Relaxed point defects in Ta2C (P-3m1)

Each is one defect in a periodic cell, named by the atoms that it adds and removes. Nearby atoms may have rearranged, and its site needn't be the most stable one. Unless it was free, the lattice is the bulk crystal's, which may come from another functional.

One C vacancy (C17Ta36), relaxed in r2SCAN:
53
Lattice="-9.3309 0 0 4.6655 -8.0808 0 0 0 9.8851" pbc="T T T"
C -3.114 -5.394 0
C 0 -5.387 0.009
C 3.114 -5.394 0
C -1.551 -2.687 0
C 1.551 -2.687 0
C -6.228 0 0
C -3.103 0 0
Ta -6.221 -3.592 1.246
Ta -3.11 -3.592 1.246
Ta -4.665 -0.898 1.246
Ta -4.665 -6.259 1.276
Ta -1.568 -6.293 1.251
Ta 1.568 -6.293 1.251
Ta 0 -3.577 1.251
Ta -7.754 -0.911 1.276
Ta -1.577 -0.911 1.276
Ta -3.113 -7.184 3.69
Ta 0 -7.183 3.687
Ta 3.113 -7.184 3.69
Ta -4.665 -4.487 3.679
Ta -1.555 -4.489 3.687
Ta 1.555 -4.489 3.687
Ta -6.219 -1.797 3.679
Ta -3.112 -1.797 3.679
Ta 0 -1.793 3.69
C -3.111 -5.388 4.943
C 0 -5.387 4.938
C 3.111 -5.388 4.943
C -4.665 -2.694 4.947
C -1.555 -2.693 4.943
C 1.555 -2.693 4.943
C -6.222 0 4.943
C -3.109 0 4.943
C 0 0 4.943
Ta -4.665 -6.288 6.195
Ta -1.553 -6.284 6.206
Ta 1.553 -6.284 6.206
Ta -6.221 -3.592 6.198
Ta -3.11 -3.592 6.198
Ta 0 -3.594 6.206
Ta -7.778 -0.896 6.195
Ta -4.665 -0.898 6.198
Ta -1.553 -0.896 6.195
Ta -3.088 -7.17 8.609
Ta 0 -7.183 8.639
Ta 3.088 -7.17 8.609
Ta -4.665 -4.504 8.634
Ta -1.555 -4.489 8.639
Ta 1.555 -4.489 8.639
Ta -6.233 -1.788 8.634
Ta -3.097 -1.788 8.634
Ta 0 -1.821 8.609
C -4.665 -2.694 9.876
